Relaxed structures: P42/nmc Zn3P2(100) on Amm2 BaTiO3(010)

1 cell of Zn3P2(100) on 4 of BaTiO3(010), with [010] along [100]; the film is strained by +0.5% and −0.7% in the plane and −0.1% along its normal. The learned potential PET-MAD placed the film on the substrate, for up to three pairs of terminations. DFT then relaxed up to 6 Å on each side of the interface, with the rest of the substrate held and the rest of the film rigid, and the same atoms of each slab alone.

The interface (28 Ba, 84 O, 48 P, 28 Ti and 72 Zn atoms), relaxed in r2SCAN+rVV10:
260
Lattice="7.9432 0 0 0 11.3665 0 0 0 57.6" pbc="T T F"
O 1.984 1.417 6.51
O 5.955 1.417 6.51
O 1.984 7.101 6.51
O 5.955 7.101 6.51
Ba 0.003 0.006 7.57
Ba 3.975 0.006 7.57
Ba 0.003 5.689 7.57
Ba 3.975 5.689 7.57
O 3.967 3.015 7.668
O 7.938 3.015 7.668
O 3.967 8.698 7.668
O 7.938 8.698 7.668
Ti 1.995 2.628 7.753
Ti 5.967 2.628 7.753
Ti 1.995 8.311 7.753
Ti 5.967 8.311 7.753
O 1.982 4.432 9.054
O 5.954 4.432 9.054
O 1.982 10.115 9.054
O 5.954 10.115 9.054
O 1.986 1.513 9.173
O 5.958 1.513 9.173
O 1.986 7.196 9.173
O 5.958 7.196 9.173
O 3.968 0.065 10.503
O 7.94 0.065 10.503
Ti 1.992 5.599 10.499
Ti 5.964 5.599 10.499
O 3.968 5.748 10.503
O 7.94 5.748 10.503
Ti 1.992 11.283 10.499
Ti 5.964 11.283 10.499
Ba 0.003 2.854 10.553
Ba 3.974 2.854 10.553
Ba 0.003 8.537 10.553
Ba 3.974 8.537 10.553
O 1.986 4.354 11.917
O 5.957 4.354 11.917
O 1.986 10.038 11.917
O 5.957 10.038 11.917
O 1.986 1.513 11.963
O 5.957 1.513 11.963
O 1.986 7.196 11.963
O 5.957 7.196 11.963
Ba 0 0.007 13.357
Ba 3.972 0.007 13.357
Ti 1.986 2.783 13.357
Ti 5.957 2.783 13.357
O 0 2.919 13.357
O 3.972 2.919 13.357
Ba 0 5.691 13.357
Ba 3.972 5.691 13.357
Ti 1.986 8.466 13.357
Ti 5.957 8.466 13.357
O 0 8.603 13.357
O 3.972 8.603 13.357
O 1.986 1.513 14.751
O 5.957 1.513 14.751
O 1.986 4.354 14.797
O 5.957 4.354 14.797
O 1.986 7.196 14.751
O 5.957 7.196 14.751
O 1.986 10.038 14.797
O 5.957 10.038 14.797
O 0 0.078 16.191
O 3.972 0.078 16.191
Ba 0 2.849 16.191
Ba 3.972 2.849 16.191
Ti 1.986 5.625 16.191
Ti 5.957 5.625 16.191
O 0 5.761 16.191
O 3.972 5.761 16.191
Ba 0 8.532 16.191
Ba 3.972 8.532 16.191
Ti 1.986 11.308 16.191
Ti 5.957 11.308 16.191
O 1.986 1.513 17.631
O 5.957 1.513 17.631
O 1.986 4.354 17.585
O 5.957 4.354 17.585
O 1.986 7.196 17.631
O 5.957 7.196 17.631
O 1.986 10.038 17.585
O 5.957 10.038 17.585
Ba 0 0.007 19.025
Ba 3.972 0.007 19.025
Ti 1.986 2.783 19.025
Ti 5.957 2.783 19.025
O 0 2.919 19.025
O 3.972 2.919 19.025
Ba 0 5.691 19.025
Ba 3.972 5.691 19.025
Ti 1.986 8.466 19.025
Ti 5.957 8.466 19.025
O 0 8.603 19.025
O 3.972 8.603 19.025
O 1.982 1.527 20.396
O 5.958 1.526 20.399
O 1.98 7.19 20.415
O 5.952 7.2 20.409
O 1.979 4.362 20.491
O 5.952 4.362 20.493
O 1.983 10.016 20.495
O 5.953 10.022 20.485
Ba 3.991 2.86 21.794
Ba 7.936 2.858 21.79
O 3.958 0.071 21.868
O 7.93 0.058 21.891
Ti 2.037 5.659 21.852
Ti 6.009 5.656 21.878
O 3.939 5.77 21.874
O 7.919 5.771 21.882
Ba 0.003 8.548 21.88
Ba 3.983 8.551 21.892
Ti 2.015 11.262 21.9
Ti 5.969 11.267 21.896
O 1.981 1.512 23.192
O 5.949 1.481 23.233
O 1.99 7.213 23.243
O 5.943 7.227 23.231
O 1.981 4.423 23.312
O 5.945 4.458 23.324
O 2.006 10.111 23.346
O 5.93 10.091 23.318
Ti 1.984 2.752 24.471
Ti 5.961 2.73 24.551
O 0.018 3.04 24.564
O 3.936 3.029 24.58
Ba 0.015 5.676 24.745
Ba 3.969 5.684 24.737
O 0.005 8.594 24.72
Ba 7.884 0.037 24.774
Ti 1.968 8.309 24.753
Ti 5.99 8.297 24.77
O 3.973 8.564 24.836
Ba 4.006 0.075 24.877
O 1.961 1.69 25.927
O 5.977 6.926 25.862
O 1.974 6.984 25.897
O 5.965 1.768 25.971
P 5.966 9.897 27.035
Zn 4.035 8.607 27.098
P 1.961 9.842 27.174
Zn 1.638 0.773 27.501
Zn 7.883 8.748 27.539
P 3.959 6.977 28.874
P 7.874 1.284 28.985
P 3.862 1.435 28.955
P 7.921 6.894 29.01
Zn 5.814 11.066 28.96
Zn 5.973 2.542 29.181
Zn 2.926 10.574 29.164
Zn 5.899 5.952 29.329
Zn 2.009 5.989 29.358
Zn 1.75 2.51 29.643
Zn 4.043 8.443 30.729
Zn 7.903 8.539 30.702
Zn 0.109 0.111 31.021
P 5.929 4.104 30.987
Zn 3.986 2.441 31.078
P 1.966 4.234 31.128
P 1.966 9.788 31.14
P 5.947 9.855 31.08
Zn 7.886 5.468 31.291
Zn 3.996 5.403 31.406
P 0.016 1.266 33.076
P 3.982 1.361 33.082
Zn 1.725 2.878 33.079
Zn 6.237 2.865 33.08
P 0.012 6.976 33.077
P 3.986 7.042 33.076
Zn 1.978 8.197 33.075
Zn 5.991 8.2 33.077
Zn 2.269 11.123 33.078
Zn 5.701 11.124 33.08
Zn 0.012 5.381 34.802
Zn 3.991 5.443 34.8
Zn 0.021 0.056 35.053
Zn 3.977 2.509 35.097
P 2.014 4.125 35.091
P 5.961 4.115 35.093
P 1.985 9.807 35.059
P 5.988 9.808 35.062
Zn 0.014 8.483 35.349
Zn 3.988 8.555 35.354
P 0.021 1.199 37.071
P 3.986 1.296 37.074
Zn 1.735 2.805 37.071
Zn 6.235 2.792 37.071
Zn 2.023 5.732 37.077
Zn 5.954 5.726 37.079
P 0.016 6.886 37.075
P 3.989 6.951 37.071
Zn 2.272 11.055 37.072
Zn 5.704 11.056 37.074
Zn 0.012 8.484 38.8
Zn 3.986 8.547 38.794
Zn 0.019 0.054 39.089
Zn 3.975 2.503 39.054
P 2.013 4.122 39.052
P 5.96 4.11 39.053
P 1.986 9.808 39.084
P 5.984 9.81 39.087
Zn 3.99 5.437 39.348
Zn 0.01 5.37 39.352
P 0.016 1.266 41.065
P 3.982 1.361 41.071
Zn 1.725 2.878 41.068
Zn 6.237 2.865 41.069
P 0.012 6.976 41.066
P 3.986 7.042 41.065
Zn 1.978 8.197 41.064
Zn 5.991 8.2 41.066
Zn 2.269 11.123 41.067
Zn 5.701 11.124 41.069
Zn 0.012 5.381 42.791
Zn 3.991 5.443 42.789
Zn 0.021 0.056 43.042
P 1.985 9.807 43.048
Zn 3.977 2.509 43.086
P 2.014 4.125 43.08
P 5.961 4.115 43.082
P 5.988 9.808 43.051
Zn 0.014 8.483 43.338
Zn 3.988 8.555 43.343
P 0.021 1.199 45.06
P 3.986 1.296 45.063
Zn 1.735 2.805 45.06
Zn 6.235 2.792 45.06
Zn 2.023 5.732 45.066
Zn 5.954 5.726 45.068
P 0.016 6.886 45.064
P 3.989 6.951 45.06
Zn 2.272 11.055 45.061
Zn 5.704 11.056 45.063
Zn 0.02 8.629 46.581
Zn 3.995 8.565 46.765
P 2.031 4.072 47.013
P 5.945 4.068 47.011
Zn 0.03 0.24 47.1
P 1.978 9.803 47.114
P 6.007 9.808 47.115
Zn 3.984 2.401 47.183
Zn 3.988 5.419 47.322
Zn 0.016 5.317 47.439
Zn 1.894 7.898 48.646
Zn 6.081 7.902 48.645
Zn 2.068 0.098 48.766
Zn 5.912 0.108 48.761
P 3.989 7.111 48.971
Zn 1.578 3.082 49.137
Zn 6.404 3.085 49.137
P 0.022 1.175 49.268
P 3.988 1.194 49.257
P 0.016 6.823 49.252
Zn 3.993 5.377 50.442
Zn 0.016 4.99 50.805
Zn 3.986 2.718 50.996
P 2.138 4.145 51.121
P 5.843 4.141 51.125

The strained slab of P42/nmc Zn3P2(100) alone (48 P and 72 Zn atoms), relaxed in r2SCAN+rVV10:
120
Lattice="7.9432 0 0 0 11.3665 0 0 0 38.4" pbc="T T F"
P 1.87 9.78 7.085
P 6.098 9.779 7.085
Zn 0.012 11.206 7.303
Zn 3.984 8.896 7.472
Zn 0.012 8.557 7.799
P 0.014 1.372 9.03
P 3.986 1.38 8.994
P 3.984 7.072 9.014
Zn 2.441 10.811 9.089
Zn 5.526 10.811 9.089
P 0.012 6.82 9.28
Zn 1.94 2.458 9.508
Zn 6.031 2.46 9.508
Zn 2.093 6.007 9.602
Zn 5.874 6.005 9.602
Zn 3.985 8.585 10.82
Zn 0.012 8.523 10.915
Zn 0.014 0.153 11.092
Zn 3.986 2.306 11.161
P 2.022 4.111 11.169
P 5.952 4.11 11.171
P 1.978 9.85 11.24
P 5.991 9.853 11.242
Zn 0.014 5.364 11.488
Zn 3.987 5.296 11.674
P 0.015 1.257 13.205
P 3.981 1.352 13.211
Zn 1.724 2.869 13.208
Zn 6.236 2.856 13.21
P 0.011 6.967 13.207
P 3.984 7.033 13.205
Zn 1.977 8.188 13.205
Zn 5.99 8.191 13.207
Zn 2.268 11.114 13.207
Zn 5.7 11.115 13.21
Zn 0.011 5.372 14.932
Zn 3.99 5.434 14.93
Zn 0.02 0.047 15.182
Zn 3.976 2.5 15.226
P 2.013 4.116 15.22
P 5.96 4.106 15.223
P 1.984 9.798 15.189
P 5.987 9.799 15.192
Zn 0.013 8.474 15.479
Zn 3.986 8.546 15.484
P 0.02 1.19 17.2
P 3.985 1.286 17.203
Zn 1.734 2.796 17.2
Zn 6.233 2.784 17.201
Zn 2.021 5.723 17.207
Zn 5.953 5.717 17.209
P 0.014 6.877 17.205
P 3.988 6.942 17.201
Zn 2.271 11.046 17.202
Zn 5.702 11.047 17.204
Zn 0.011 8.475 18.93
Zn 3.985 8.539 18.923
Zn 0.018 0.045 19.218
Zn 3.974 2.494 19.183
P 2.011 4.113 19.182
P 5.958 4.101 19.183
P 1.985 9.799 19.213
P 5.983 9.801 19.216
Zn 0.009 5.361 19.481
Zn 3.989 5.428 19.478
P 0.015 1.257 21.195
P 3.981 1.352 21.2
Zn 1.724 2.869 21.197
Zn 6.236 2.856 21.199
P 0.011 6.967 21.196
P 3.984 7.033 21.194
Zn 1.977 8.188 21.194
Zn 5.99 8.191 21.196
Zn 2.268 11.114 21.196
Zn 5.7 11.115 21.199
Zn 0.011 5.372 22.921
Zn 3.99 5.434 22.919
Zn 0.02 0.047 23.171
Zn 3.976 2.5 23.215
P 2.013 4.116 23.209
P 5.96 4.106 23.212
P 1.984 9.798 23.178
P 5.987 9.799 23.181
Zn 0.013 8.474 23.468
Zn 3.986 8.546 23.473
P 0.02 1.19 25.189
P 3.985 1.286 25.192
Zn 1.734 2.796 25.189
Zn 6.233 2.784 25.19
Zn 2.021 5.723 25.196
Zn 5.953 5.717 25.198
P 0.014 6.877 25.194
P 3.988 6.942 25.19
Zn 2.271 11.046 25.191
Zn 5.702 11.047 25.193
Zn 0.018 8.62 26.711
Zn 3.994 8.556 26.894
P 2.029 4.063 27.143
P 5.943 4.059 27.141
Zn 0.029 0.231 27.23
P 1.977 9.794 27.244
P 6.006 9.799 27.244
Zn 3.983 2.392 27.312
Zn 3.987 5.41 27.452
Zn 0.014 5.308 27.569
Zn 1.893 7.889 28.775
Zn 6.08 7.893 28.775
Zn 2.067 0.089 28.896
Zn 5.911 0.099 28.891
P 3.988 7.102 29.101
Zn 1.577 3.073 29.266
Zn 6.402 3.076 29.266
P 0.02 1.166 29.398
P 3.987 1.185 29.387
P 0.014 6.814 29.382
Zn 3.992 5.368 30.572
Zn 0.015 4.981 30.934
Zn 3.985 2.709 31.126
P 2.137 4.136 31.25
P 5.842 4.132 31.255
